Relaxed structures from a DFT study of these cases:
- a 2-atom Au cluster on Ru(0001), with a full layer of H in fcc hollows
- a single Au adatom on Ru(0001), with a full layer of H in fcc hollows
- a 3-atom Au cluster on Ru(0001), with a full layer of H in fcc hollows
- a 4-atom Au cluster on Ru(0001), with a full layer of H in fcc hollows
- a 5-atom Au cluster on Ru(0001), with a full layer of H in fcc hollows
- a 6-atom Au cluster on Ru(0001), with a full layer of H in fcc hollows

They can include metastable forms and reference structures, such as a clean host or a free molecule. Learned potentials proposed many of the starting structures, and made any amorphous part.

A slab (Au4H16Ru64), relaxed in PBEsol with the first 32 atoms held:
84
Lattice="10.788 0 0 -5.394 9.3427 0 0 0 25.9" pbc="T T F"
Ru -0.002 1.559 2
Ru 2.695 1.559 2
Ru 5.392 1.559 2
Ru 8.089 1.559 2
Ru -1.35 3.894 2
Ru 1.347 3.894 2
Ru 4.044 3.894 2
Ru 6.741 3.894 2
Ru -2.699 6.23 2
Ru -0.002 6.23 2
Ru 2.695 6.23 2
Ru 5.392 6.23 2
Ru -4.047 8.566 2
Ru -1.35 8.566 2
Ru 1.347 8.566 2
Ru 4.044 8.566 2
Ru 1.347 0.78 4.126
Ru 4.044 0.78 4.126
Ru 6.741 0.78 4.126
Ru 9.438 0.78 4.126
Ru -0.002 3.116 4.126
Ru 2.695 3.116 4.126
Ru 5.392 3.116 4.126
Ru 8.089 3.116 4.126
Ru -1.35 5.452 4.126
Ru 1.347 5.452 4.126
Ru 4.044 5.452 4.126
Ru 6.741 5.452 4.126
Ru -2.699 7.787 4.126
Ru -0.002 7.787 4.126
Ru 2.695 7.787 4.126
Ru 5.392 7.787 4.126
Ru 0 1.558 6.247
Ru 2.695 1.558 6.228
Ru 5.391 1.558 6.247
Ru 8.089 1.555 6.222
Ru -1.347 3.897 6.222
Ru 1.345 3.895 6.212
Ru 4.045 3.895 6.212
Ru 6.737 3.897 6.222
Ru -2.699 6.231 6.248
Ru -0.002 6.228 6.212
Ru 2.695 6.23 6.227
Ru 5.393 6.228 6.212
Ru -4.047 8.566 6.228
Ru -1.35 8.566 6.228
Ru 1.348 8.567 6.212
Ru 4.043 8.567 6.212
Ru 8.089 3.116 8.244
Ru 1.373 0.765 8.334
Ru 4.017 0.765 8.333
Ru 2.695 3.116 8.311
Ru 1.351 5.454 8.323
Ru 4.04 5.454 8.323
Ru -2.698 7.818 8.333
Ru -0.001 7.787 8.311
Ru 2.695 7.783 8.323
Ru 5.392 7.787 8.311
Ru 6.754 0.764 8.358
Ru 9.425 0.764 8.358
Ru 0.006 3.135 8.358
Ru 5.385 3.135 8.358
Ru -1.33 5.448 8.358
Ru 6.721 5.448 8.358
H 1.381 2.366 9.349
H 4.009 2.366 9.349
H -1.308 7.024 9.35
H 6.699 7.024 9.349
H 0.006 9.3 9.35
H 5.385 9.3 9.35
H 2.696 0.001 9.407
H 2.695 4.679 9.359
H 1.353 7.005 9.359
H 4.038 7.006 9.359
H -0.698 1.961 9.491
H 6.086 1.96 9.491
H 0.074 4.716 9.546
H 5.318 4.716 9.545
H -2.698 5.429 9.491
H 2.696 9.258 9.545
Au 8.089 1.486 10.657
Au -1.287 3.931 10.657
Au 6.678 3.931 10.657
Au 8.09 3.116 12.778

A slab (Au5H16Ru64), relaxed in r2SCAN+rVV10 with the first 32 atoms held:
85
Lattice="10.788 0 0 -5.394 9.3427 0 0 0 25.9" pbc="T T F"
Ru -0.002 1.559 2
Ru 2.695 1.559 2
Ru 5.392 1.559 2
Ru 8.089 1.559 2
Ru -1.35 3.894 2
Ru 1.347 3.894 2
Ru 4.044 3.894 2
Ru 6.741 3.894 2
Ru -2.699 6.23 2
Ru -0.002 6.23 2
Ru 2.695 6.23 2
Ru 5.392 6.23 2
Ru -4.047 8.566 2
Ru -1.35 8.566 2
Ru 1.347 8.566 2
Ru 4.044 8.566 2
Ru 1.347 0.78 4.126
Ru 4.044 0.78 4.126
Ru 6.741 0.78 4.126
Ru 9.438 0.78 4.126
Ru -0.002 3.116 4.126
Ru 2.695 3.116 4.126
Ru 5.392 3.116 4.126
Ru 8.089 3.116 4.126
Ru -1.35 5.452 4.126
Ru 1.347 5.452 4.126
Ru 4.044 5.452 4.126
Ru 6.741 5.452 4.126
Ru -2.699 7.787 4.126
Ru -0.002 7.787 4.126
Ru 2.695 7.787 4.126
Ru 5.392 7.787 4.126
Ru -0.007 1.559 6.218
Ru 2.696 1.558 6.234
Ru 8.091 1.555 6.198
Ru -1.35 3.895 6.244
Ru 1.344 3.899 6.218
Ru 4.043 3.896 6.231
Ru 6.73 3.898 6.247
Ru -2.707 6.238 6.247
Ru 0.003 6.231 6.198
Ru 2.694 6.236 6.241
Ru 5.39 6.232 6.218
Ru -4.049 8.566 6.231
Ru 1.343 8.568 6.236
Ru 4.038 8.564 6.241
Ru 5.393 1.559 6.255
Ru -1.35 8.566 6.255
Ru 1.346 0.797 8.33
Ru 4.003 0.804 8.338
Ru 0.009 3.11 8.347
Ru 2.68 3.108 8.33
Ru 8.088 3.08 8.285
Ru -1.32 5.471 8.285
Ru 4.047 5.462 8.338
Ru 6.705 5.472 8.338
Ru 5.385 7.779 8.338
Ru 6.769 0.793 8.372
Ru 9.427 0.789 8.361
Ru 5.378 3.123 8.385
Ru 1.334 5.456 8.361
Ru -2.712 7.796 8.385
Ru 0.002 7.756 8.371
Ru 2.695 7.787 8.353
H -2.632 4.635 9.149
H 0.08 9.297 9.331
H 2.639 0.022 9.379
H 1.329 2.348 9.392
H 3.998 2.376 9.379
H 2.693 4.685 9.354
H 4.034 7.014 9.397
H 5.381 9.34 9.354
H 6.102 1.972 9.513
H -1.117 2.313 9.462
H 0.136 4.484 9.461
H 1.38 7.001 9.473
H -1.353 7.745 9.513
H 2.718 9.319 9.472
H 5.215 4.653 9.588
H -4.119 7.173 9.588
Au 8.167 1.82 10.744
Au -0.189 6.032 10.745
Au 6.491 3.959 10.782
Au -2.88 6.414 10.782
Au -1.812 4.161 11.876

A slab (Au5H16Ru64), relaxed in r2SCAN+rVV10 with the first 32 atoms held:
85
Lattice="10.788 0 0 -5.394 9.3427 0 0 0 25.9" pbc="T T F"
Ru -0.002 1.559 2
Ru 2.695 1.559 2
Ru 5.392 1.559 2
Ru 8.089 1.559 2
Ru -1.35 3.894 2
Ru 1.347 3.894 2
Ru 4.044 3.894 2
Ru 6.741 3.894 2
Ru -2.699 6.23 2
Ru -0.002 6.23 2
Ru 2.695 6.23 2
Ru 5.392 6.23 2
Ru -4.047 8.566 2
Ru -1.35 8.566 2
Ru 1.347 8.566 2
Ru 4.044 8.566 2
Ru 1.347 0.78 4.126
Ru 4.044 0.78 4.126
Ru 6.741 0.78 4.126
Ru 9.438 0.78 4.126
Ru -0.002 3.116 4.126
Ru 2.695 3.116 4.126
Ru 5.392 3.116 4.126
Ru 8.089 3.116 4.126
Ru -1.35 5.452 4.126
Ru 1.347 5.452 4.126
Ru 4.044 5.452 4.126
Ru 6.741 5.452 4.126
Ru -2.699 7.787 4.126
Ru -0.002 7.787 4.126
Ru 2.695 7.787 4.126
Ru 5.392 7.787 4.126
Ru -0.005 1.555 6.241
Ru 2.692 1.556 6.217
Ru 5.395 1.556 6.217
Ru 8.093 1.556 6.241
Ru -1.351 3.894 6.219
Ru 1.345 3.895 6.231
Ru 4.043 3.897 6.233
Ru 6.742 3.895 6.231
Ru -2.701 6.22 6.248
Ru 0.001 6.22 6.248
Ru -4.051 8.571 6.198
Ru -1.35 8.567 6.244
Ru 1.35 8.571 6.198
Ru 4.044 8.562 6.236
Ru 2.695 6.232 6.255
Ru 5.393 6.232 6.255
Ru 4.044 0.798 8.344
Ru 9.438 0.782 8.349
Ru -0.012 3.113 8.336
Ru 2.71 3.11 8.331
Ru 5.378 3.109 8.33
Ru 8.099 3.114 8.336
Ru -1.35 5.41 8.346
Ru 4.043 5.406 8.337
Ru -2.733 7.806 8.286
Ru 0.033 7.806 8.286
Ru 1.349 0.769 8.361
Ru 6.738 0.769 8.361
Ru 1.348 5.439 8.386
Ru 6.739 5.44 8.386
Ru 2.67 7.809 8.374
Ru 5.418 7.809 8.374
H -1.35 7.088 9.145
H 4.043 7.109 9.333
H 1.34 2.333 9.354
H 4.043 2.32 9.392
H 6.748 2.333 9.354
H 9.438 2.326 9.395
H 2.681 4.615 9.379
H 5.407 4.615 9.379
H -0.005 0.033 9.477
H 8.092 0.034 9.476
H 2.796 0.211 9.456
H 5.292 0.217 9.459
H 1.987 6.637 9.514
H 6.099 6.637 9.515
H 0.085 4.543 9.57
H 8.001 4.542 9.572
Au -3.788 8.515 10.745
Au 1.085 8.517 10.745
Au -2.769 6.001 10.781
Au 0.068 6.002 10.781
Au -1.351 8.053 11.872

A slab (Au5H16Ru64), relaxed in r2SCAN+rVV10 with the first 32 atoms held:
85
Lattice="10.788 0 0 -5.394 9.3427 0 0 0 25.9" pbc="T T F"
Ru -0.002 1.559 2
Ru 2.695 1.559 2
Ru 5.392 1.559 2
Ru 8.089 1.559 2
Ru -1.35 3.894 2
Ru 1.347 3.894 2
Ru 4.044 3.894 2
Ru 6.741 3.894 2
Ru -2.699 6.23 2
Ru -0.002 6.23 2
Ru 2.695 6.23 2
Ru 5.392 6.23 2
Ru -4.047 8.566 2
Ru -1.35 8.566 2
Ru 1.347 8.566 2
Ru 4.044 8.566 2
Ru 1.347 0.78 4.126
Ru 4.044 0.78 4.126
Ru 6.741 0.78 4.126
Ru 9.438 0.78 4.126
Ru -0.002 3.116 4.126
Ru 2.695 3.116 4.126
Ru 5.392 3.116 4.126
Ru 8.089 3.116 4.126
Ru -1.35 5.452 4.126
Ru 1.347 5.452 4.126
Ru 4.044 5.452 4.126
Ru 6.741 5.452 4.126
Ru -2.699 7.787 4.126
Ru -0.002 7.787 4.126
Ru 2.695 7.787 4.126
Ru 5.392 7.787 4.126
Ru -0.002 1.559 6.235
Ru 2.694 1.563 6.228
Ru 5.39 1.558 6.21
Ru 8.092 1.56 6.242
Ru -1.35 3.891 6.242
Ru 4.041 3.885 6.245
Ru -2.699 6.233 6.21
Ru 0.001 6.229 6.227
Ru 2.689 6.234 6.198
Ru 5.4 6.237 6.245
Ru -4.052 8.565 6.228
Ru -1.351 8.566 6.225
Ru 1.349 8.564 6.227
Ru 1.349 3.893 6.252
Ru 6.747 3.891 6.25
Ru 4.046 8.565 6.252
Ru 1.339 0.785 8.328
Ru 4.051 0.772 8.334
Ru 6.723 0.777 8.327
Ru 9.451 0.806 8.338
Ru -0.017 3.091 8.338
Ru 5.386 3.051 8.334
Ru -1.356 5.468 8.327
Ru 4.001 5.476 8.268
Ru 6.794 5.489 8.334
Ru -2.688 7.785 8.334
Ru -0.003 7.788 8.339
Ru 2.699 3.102 8.41
Ru 8.106 3.106 8.391
Ru 1.342 5.475 8.363
Ru 2.673 7.779 8.363
Ru 5.406 7.791 8.41
H 5.384 4.678 9.055
H 8.031 0.007 9.345
H -0.035 4.721 9.345
H 0.054 0.01 9.384
H 1.368 2.285 9.384
H 9.431 2.341 9.417
H -1.346 7.017 9.389
H -2.69 9.34 9.36
H -0.007 9.337 9.39
H 3.99 2.217 9.539
H 6.844 2.221 9.463
H 2.033 4.274 9.514
H -2.546 4.641 9.464
H -3.97 7.115 9.539
H 1.255 7.062 9.511
H 4.059 7.78 9.514
Au 2.748 6.199 10.672
Au 3.961 3.733 10.763
Au 6.871 3.82 10.76
Au 5.49 6.383 10.763
Au 5.395 4.671 12.808

A slab (Au5H16Ru64), relaxed in r2SCAN+rVV10 with the first 32 atoms held:
85
Lattice="10.788 0 0 -5.394 9.3427 0 0 0 25.9" pbc="T T F"
Ru -0.002 1.559 2
Ru 2.695 1.559 2
Ru 5.392 1.559 2
Ru 8.089 1.559 2
Ru -1.35 3.894 2
Ru 1.347 3.894 2
Ru 4.044 3.894 2
Ru 6.741 3.894 2
Ru -2.699 6.23 2
Ru -0.002 6.23 2
Ru 2.695 6.23 2
Ru 5.392 6.23 2
Ru -4.047 8.566 2
Ru -1.35 8.566 2
Ru 1.347 8.566 2
Ru 4.044 8.566 2
Ru 1.347 0.78 4.126
Ru 4.044 0.78 4.126
Ru 6.741 0.78 4.126
Ru 9.438 0.78 4.126
Ru -0.002 3.116 4.126
Ru 2.695 3.116 4.126
Ru 5.392 3.116 4.126
Ru 8.089 3.116 4.126
Ru -1.35 5.452 4.126
Ru 1.347 5.452 4.126
Ru 4.044 5.452 4.126
Ru 6.741 5.452 4.126
Ru -2.699 7.787 4.126
Ru -0.002 7.787 4.126
Ru 2.695 7.787 4.126
Ru 5.392 7.787 4.126
Ru 0.004 1.566 6.241
Ru 2.698 1.561 6.214
Ru 5.394 1.56 6.217
Ru 8.085 1.562 6.2
Ru 1.345 3.893 6.223
Ru 4.046 3.893 6.233
Ru 6.741 3.893 6.217
Ru -2.696 6.232 6.243
Ru -0.004 6.231 6.234
Ru 2.696 6.232 6.224
Ru 5.392 6.227 6.215
Ru -1.351 8.562 6.243
Ru 4.04 8.558 6.241
Ru -1.35 3.895 6.255
Ru -4.04 8.562 6.251
Ru 1.346 8.566 6.255
Ru 1.399 0.827 8.341
Ru 4.038 0.79 8.329
Ru 9.388 0.809 8.261
Ru 2.707 3.12 8.336
Ru 5.387 3.119 8.338
Ru 4.046 5.44 8.336
Ru -1.341 5.474 8.342
Ru 1.343 5.453 8.327
Ru 6.729 5.451 8.33
Ru 5.377 7.719 8.341
Ru -0.017 7.768 8.341
Ru 6.739 0.8 8.367
Ru 0.013 3.125 8.394
Ru 8.071 3.107 8.367
Ru -2.676 7.774 8.381
Ru 2.695 7.771 8.395
H 10.773 0.01 9.017
H 5.37 0.04 9.353
H 4.047 2.341 9.387
H 0.032 4.684 9.38
H 2.702 4.669 9.37
H 5.391 4.668 9.387
H 8.047 4.674 9.353
H -1.351 7.009 9.417
H 1.354 6.973 9.379
H 6.682 2.371 9.533
H -1.337 2.95 9.513
H -3.953 6.869 9.459
H 2.165 9.023 9.514
H -2.53 9.333 9.459
H 1.405 2.444 9.556
H 3.98 6.905 9.556
Au 8.061 1.575 10.704
Au 0.164 1.666 10.77
Au 4.033 8.369 10.77
Au -3.987 8.53 10.765
Au 9.492 0.75 12.811

A slab (Au5H16Ru64), relaxed in r2SCAN+rVV10 with the first 32 atoms held:
85
Lattice="10.788 0 0 -5.394 9.3427 0 0 0 25.9" pbc="T T F"
Ru -0.002 1.559 2
Ru 2.695 1.559 2
Ru 5.392 1.559 2
Ru 8.089 1.559 2
Ru -1.35 3.894 2
Ru 1.347 3.894 2
Ru 4.044 3.894 2
Ru 6.741 3.894 2
Ru -2.699 6.23 2
Ru -0.002 6.23 2
Ru 2.695 6.23 2
Ru 5.392 6.23 2
Ru -4.047 8.566 2
Ru -1.35 8.566 2
Ru 1.347 8.566 2
Ru 4.044 8.566 2
Ru 1.347 0.78 4.126
Ru 4.044 0.78 4.126
Ru 6.741 0.78 4.126
Ru 9.438 0.78 4.126
Ru -0.002 3.116 4.126
Ru 2.695 3.116 4.126
Ru 5.392 3.116 4.126
Ru 8.089 3.116 4.126
Ru -1.35 5.452 4.126
Ru 1.347 5.452 4.126
Ru 4.044 5.452 4.126
Ru 6.741 5.452 4.126
Ru -2.699 7.787 4.126
Ru -0.002 7.787 4.126
Ru 2.695 7.787 4.126
Ru 5.392 7.787 4.126
Ru -0.005 1.565 6.236
Ru 2.69 1.556 6.208
Ru 5.395 1.558 6.239
Ru 8.088 1.561 6.235
Ru -1.346 3.902 6.249
Ru 1.346 3.887 6.206
Ru 4.044 3.897 6.239
Ru 6.742 3.895 6.232
Ru -2.691 6.23 6.249
Ru -0.013 6.224 6.236
Ru 2.703 6.228 6.248
Ru 5.393 6.229 6.235
Ru -4.043 8.56 6.236
Ru -1.357 8.569 6.206
Ru 1.348 8.574 6.248
Ru 4.045 8.566 6.216
Ru 1.353 0.784 8.325
Ru 4.032 0.793 8.323
Ru 9.438 0.758 8.329
Ru 2.7 3.101 8.323
Ru 5.401 3.122 8.34
Ru 8.066 3.125 8.334
Ru 1.33 5.41 8.285
Ru 6.737 5.428 8.334
Ru -1.345 5.456 8.349
Ru -0.046 7.795 8.285
Ru 2.728 7.807 8.341
Ru 5.373 7.799 8.329
Ru 6.743 0.796 8.386
Ru 0.005 3.123 8.446
Ru 4.058 5.445 8.387
Ru -2.689 7.79 8.446
H 1.276 6.968 9.14
H 9.406 2.292 9.332
H 6.685 7.005 9.332
H 0.015 0.013 9.388
H 2.667 0.067 9.359
H 5.339 0.183 9.437
H 1.388 2.282 9.358
H 4.037 2.333 9.366
H 6.742 2.345 9.398
H 2.83 4.535 9.442
H 5.4 4.671 9.398
H 8.085 4.673 9.382
H 8.132 0.099 9.481
H 4.149 6.994 9.48
H -0.02 3.128 10.211
H -2.697 7.766 10.211
Au 0.161 4.766 10.726
Au 2.752 6.159 10.746
Au -1.188 7.106 10.726
Au 1.321 8.65 10.746
Au 0.817 6.704 12.537

A slab (Au5H16Ru64), relaxed in RPBE with the first 32 atoms held:
85
Lattice="10.788 0 0 -5.394 9.3427 0 0 0 25.9" pbc="T T F"
Ru -0.002 1.559 2
Ru 2.695 1.559 2
Ru 5.392 1.559 2
Ru 8.089 1.559 2
Ru -1.35 3.894 2
Ru 1.347 3.894 2
Ru 4.044 3.894 2
Ru 6.741 3.894 2
Ru -2.699 6.23 2
Ru -0.002 6.23 2
Ru 2.695 6.23 2
Ru 5.392 6.23 2
Ru -4.047 8.566 2
Ru -1.35 8.566 2
Ru 1.347 8.566 2
Ru 4.044 8.566 2
Ru 1.347 0.78 4.126
Ru 4.044 0.78 4.126
Ru 6.741 0.78 4.126
Ru 9.438 0.78 4.126
Ru -0.002 3.116 4.126
Ru 2.695 3.116 4.126
Ru 5.392 3.116 4.126
Ru 8.089 3.116 4.126
Ru -1.35 5.452 4.126
Ru 1.347 5.452 4.126
Ru 4.044 5.452 4.126
Ru 6.741 5.452 4.126
Ru -2.699 7.787 4.126
Ru -0.002 7.787 4.126
Ru 2.695 7.787 4.126
Ru 5.392 7.787 4.126
Ru 8.091 1.555 6.248
Ru 0.002 6.23 6.248
Ru -0.006 1.557 6.264
Ru 2.699 1.557 6.281
Ru 5.396 1.558 6.306
Ru -1.352 3.896 6.299
Ru 1.346 3.899 6.263
Ru 4.044 3.896 6.277
Ru 6.734 3.898 6.303
Ru -2.705 6.235 6.303
Ru 2.694 6.232 6.288
Ru 5.392 6.231 6.267
Ru -4.048 8.564 6.277
Ru -1.348 8.562 6.306
Ru 1.343 8.568 6.283
Ru 4.042 8.566 6.288
Ru 1.348 0.791 8.418
Ru 4.014 0.797 8.428
Ru 0.015 3.107 8.43
Ru 2.686 3.109 8.418
Ru 8.093 3.093 8.39
Ru -1.328 5.46 8.39
Ru 4.045 5.456 8.425
Ru 6.718 5.465 8.44
Ru 2.697 7.787 8.437
Ru 5.389 7.783 8.425
Ru 6.763 0.789 8.467
Ru 9.432 0.787 8.463
Ru 5.383 3.12 8.491
Ru 1.338 5.453 8.464
Ru -2.708 7.793 8.492
Ru 0.002 7.763 8.467
H -2.624 4.63 9.345
H 2.649 0.024 9.49
H 1.331 2.347 9.493
H 4.001 2.367 9.49
H 2.697 4.683 9.471
H 4.037 7.013 9.493
H 0.068 9.304 9.46
H 5.385 9.338 9.471
H 6.168 2.013 9.64
H -1.138 2.329 9.573
H 0.112 4.493 9.573
H 1.398 7.007 9.556
H -1.356 7.667 9.64
H 2.722 9.301 9.557
H 5.204 4.646 9.694
H -4.119 7.185 9.694
Au 8.221 1.862 10.959
Au 6.424 3.971 10.994
Au -0.198 5.966 10.959
Au -2.923 6.466 10.994
Au -1.933 4.231 12.321

A slab (Au5H16Ru64), relaxed in PBEsol with the first 32 atoms held:
85
Lattice="10.788 0 0 -5.394 9.3427 0 0 0 25.9" pbc="T T F"
Ru -0.002 1.559 2
Ru 2.695 1.559 2
Ru 5.392 1.559 2
Ru 8.089 1.559 2
Ru -1.35 3.894 2
Ru 1.347 3.894 2
Ru 4.044 3.894 2
Ru 6.741 3.894 2
Ru -2.699 6.23 2
Ru -0.002 6.23 2
Ru 2.695 6.23 2
Ru 5.392 6.23 2
Ru -4.047 8.566 2
Ru -1.35 8.566 2
Ru 1.347 8.566 2
Ru 4.044 8.566 2
Ru 1.347 0.78 4.126
Ru 4.044 0.78 4.126
Ru 6.741 0.78 4.126
Ru 9.438 0.78 4.126
Ru -0.002 3.116 4.126
Ru 2.695 3.116 4.126
Ru 5.392 3.116 4.126
Ru 8.089 3.116 4.126
Ru -1.35 5.452 4.126
Ru 1.347 5.452 4.126
Ru 4.044 5.452 4.126
Ru 6.741 5.452 4.126
Ru -2.699 7.787 4.126
Ru -0.002 7.787 4.126
Ru 2.695 7.787 4.126
Ru 5.392 7.787 4.126
Ru -0.005 1.556 6.211
Ru 2.698 1.557 6.225
Ru 5.395 1.557 6.246
Ru 8.092 1.553 6.197
Ru -1.35 3.894 6.234
Ru 1.347 3.899 6.211
Ru 4.044 3.895 6.224
Ru 6.732 3.898 6.24
Ru -2.705 6.236 6.24
Ru 0.004 6.231 6.197
Ru 2.694 6.233 6.232
Ru 5.391 6.231 6.213
Ru -4.048 8.565 6.224
Ru -1.347 8.565 6.246
Ru 1.343 8.568 6.23
Ru 4.04 8.565 6.232
Ru 1.35 0.794 8.316
Ru 4.01 0.8 8.327
Ru 9.432 0.787 8.349
Ru 0.012 3.108 8.323
Ru 2.685 3.106 8.316
Ru 8.092 3.087 8.276
Ru -1.324 5.464 8.276
Ru 1.338 5.453 8.349
Ru 4.046 5.46 8.322
Ru 6.71 5.469 8.331
Ru 2.699 7.785 8.334
Ru 5.386 7.782 8.322
Ru 6.769 0.791 8.363
Ru 5.379 3.119 8.367
Ru -2.708 7.797 8.367
Ru 0.003 7.758 8.363
H -2.628 4.633 9.187
H 2.698 4.681 9.345
H 0.074 9.3 9.332
H 5.387 9.339 9.345
H 2.645 0.019 9.368
H 1.331 2.347 9.371
H 4.004 2.372 9.368
H 4.037 7.012 9.377
H 6.09 1.964 9.525
H -1.11 2.303 9.459
H 0.148 4.482 9.458
H 1.38 7.001 9.46
H -1.352 7.758 9.525
H 2.718 9.319 9.459
H 5.215 4.651 9.565
H -4.117 7.174 9.565
Au 8.17 1.814 10.705
Au 6.519 3.951 10.735
Au -0.183 6.032 10.706
Au -2.86 6.393 10.735
Au -1.794 4.15 11.83

A slab (Au5H16Ru64), relaxed in RPBE with the first 32 atoms held:
85
Lattice="10.788 0 0 -5.394 9.3427 0 0 0 25.9" pbc="T T F"
Ru -0.002 1.559 2
Ru 2.695 1.559 2
Ru 5.392 1.559 2
Ru 8.089 1.559 2
Ru -1.35 3.894 2
Ru 1.347 3.894 2
Ru 4.044 3.894 2
Ru 6.741 3.894 2
Ru -2.699 6.23 2
Ru -0.002 6.23 2
Ru 2.695 6.23 2
Ru 5.392 6.23 2
Ru -4.047 8.566 2
Ru -1.35 8.566 2
Ru 1.347 8.566 2
Ru 4.044 8.566 2
Ru 1.347 0.78 4.126
Ru 4.044 0.78 4.126
Ru 6.741 0.78 4.126
Ru 9.438 0.78 4.126
Ru -0.002 3.116 4.126
Ru 2.695 3.116 4.126
Ru 5.392 3.116 4.126
Ru 8.089 3.116 4.126
Ru -1.35 5.452 4.126
Ru 1.347 5.452 4.126
Ru 4.044 5.452 4.126
Ru 6.741 5.452 4.126
Ru -2.699 7.787 4.126
Ru -0.002 7.787 4.126
Ru 2.695 7.787 4.126
Ru 5.392 7.787 4.126
Ru 2.692 6.232 6.248
Ru -0.002 1.559 6.281
Ru 2.695 1.564 6.274
Ru 5.39 1.56 6.255
Ru 8.091 1.561 6.289
Ru -1.351 3.892 6.289
Ru 1.351 3.894 6.301
Ru 4.042 3.888 6.301
Ru 6.746 3.892 6.303
Ru -2.7 6.232 6.255
Ru 0.002 6.229 6.274
Ru 5.397 6.234 6.301
Ru -4.052 8.563 6.275
Ru -1.352 8.567 6.271
Ru 1.349 8.564 6.274
Ru 4.046 8.562 6.301
Ru 1.34 0.784 8.415
Ru 4.049 0.774 8.424
Ru 6.727 0.778 8.412
Ru 9.449 0.801 8.424
Ru -0.015 3.096 8.424
Ru 5.387 3.069 8.43
Ru -1.356 5.465 8.412
Ru 4.014 5.469 8.374
Ru 6.779 5.48 8.43
Ru -2.691 7.786 8.424
Ru -0.005 7.789 8.428
Ru 2.699 3.105 8.525
Ru 8.105 3.107 8.499
Ru 1.342 5.47 8.457
Ru 2.677 7.783 8.457
Ru 5.403 7.79 8.526
H 5.383 4.678 9.275
H 0.052 0.015 9.497
H 8.031 0.011 9.457
H 1.362 2.284 9.497
H 9.437 2.338 9.522
H -0.039 4.719 9.458
H -1.347 7.016 9.489
H -2.689 9.339 9.468
H -0.007 9.338 9.489
H 6.84 2.222 9.573
H 2.049 4.284 9.647
H -2.549 4.645 9.573
H 1.247 7.066 9.61
H 4.057 7.762 9.648
H 3.992 2.22 9.652
H -3.972 7.112 9.652
Au 2.712 6.22 10.859
Au 3.968 3.708 10.972
Au 6.941 3.779 10.972
Au 5.516 6.389 10.972
Au 5.46 4.634 13.081

A slab (Au5H16Ru64), relaxed in PBEsol with the first 32 atoms held:
85
Lattice="10.788 0 0 -5.394 9.3427 0 0 0 25.9" pbc="T T F"
Ru -0.002 1.559 2
Ru 2.695 1.559 2
Ru 5.392 1.559 2
Ru 8.089 1.559 2
Ru -1.35 3.894 2
Ru 1.347 3.894 2
Ru 4.044 3.894 2
Ru 6.741 3.894 2
Ru -2.699 6.23 2
Ru -0.002 6.23 2
Ru 2.695 6.23 2
Ru 5.392 6.23 2
Ru -4.047 8.566 2
Ru -1.35 8.566 2
Ru 1.347 8.566 2
Ru 4.044 8.566 2
Ru 1.347 0.78 4.126
Ru 4.044 0.78 4.126
Ru 6.741 0.78 4.126
Ru 9.438 0.78 4.126
Ru -0.002 3.116 4.126
Ru 2.695 3.116 4.126
Ru 5.392 3.116 4.126
Ru 8.089 3.116 4.126
Ru -1.35 5.452 4.126
Ru 1.347 5.452 4.126
Ru 4.044 5.452 4.126
Ru 6.741 5.452 4.126
Ru -2.699 7.787 4.126
Ru -0.002 7.787 4.126
Ru 2.695 7.787 4.126
Ru 5.392 7.787 4.126
Ru -0.003 1.56 6.227
Ru 2.694 1.563 6.221
Ru 5.39 1.558 6.205
Ru 8.092 1.56 6.233
Ru -1.35 3.891 6.233
Ru 1.347 3.894 6.242
Ru 4.043 3.886 6.239
Ru 6.746 3.891 6.242
Ru -2.699 6.233 6.205
Ru 0.001 6.228 6.219
Ru 2.69 6.233 6.196
Ru 5.4 6.235 6.239
Ru -4.052 8.565 6.221
Ru -1.351 8.566 6.216
Ru 1.35 8.564 6.218
Ru 4.045 8.566 6.242
Ru 1.339 0.785 8.314
Ru 4.049 0.772 8.319
Ru 6.726 0.776 8.311
Ru 9.45 0.804 8.326
Ru -0.016 3.094 8.326
Ru 5.387 3.052 8.326
Ru -1.354 5.467 8.311
Ru 1.34 5.472 8.349
Ru 4.005 5.474 8.262
Ru 6.794 5.488 8.327
Ru -2.689 7.787 8.319
Ru -0.006 7.79 8.321
Ru 2.674 7.783 8.349
Ru 2.695 3.103 8.389
Ru 8.107 3.105 8.373
Ru 5.404 7.794 8.389
H 5.385 4.677 9.08
H 8.034 0.008 9.338
H -0.035 4.718 9.338
H -2.692 9.34 9.348
H 0.049 0.013 9.372
H 1.363 2.288 9.372
H 9.433 2.34 9.402
H -1.346 7.016 9.369
H -0.006 9.337 9.369
H 3.991 2.218 9.523
H 6.842 2.221 9.457
H 2.011 4.265 9.523
H -2.547 4.644 9.457
H -3.97 7.114 9.523
H 1.258 7.06 9.492
H 4.056 7.806 9.523
Au 2.742 6.203 10.636
Au 3.963 3.758 10.72
Au 6.854 3.83 10.72
Au 5.47 6.368 10.72
Au 5.39 4.674 12.773
